Relaxed crystal structures

HoZn2 (Imma), relaxed in r2SCAN:
{"group": "Imma", "cell": {"a": 4.407, "b": 7.005, "c": 7.496}, "sites": [["Ho", "4e", 0, 0.25, 0.0282], ["Zn", "8h", 0, 0.0427, 0.6663]]}

CdZn2 (Fd-3m), relaxed in r2SCAN:
{"group": "Fd-3m", "origin": 2, "cell": {"a": 7.353}, "sites": [["Cd", "8a", 0.125, 0.125, 0.125], ["Zn", "16d", 0.5, 0.5, 0.5]]}

AgZn2 (Fd-3m), relaxed in r2SCAN:
{"group": "Fd-3m", "origin": 2, "cell": {"a": 7.111}, "sites": [["Ag", "8a", 0.125, 0.125, 0.125], ["Zn", "16d", 0.5, 0.5, 0.5]]}

CuAgZn4 (F-43m), relaxed in r2SCAN:
{"group": "F-43m", "cell": {"a": 6.99}, "sites": [["Ag", "4a", 0, 0, 0], ["Cu", "4c", 0.25, 0.25, 0.25], ["Zn", "16e", 0.6248, 0.6248, 0.6248]]}

AuZn2 (Fd-3m), relaxed in r2SCAN:
{"group": "Fd-3m", "origin": 2, "cell": {"a": 7.096}, "sites": [["Au", "8a", 0.125, 0.125, 0.125], ["Zn", "16d", 0.5, 0.5, 0.5]]}
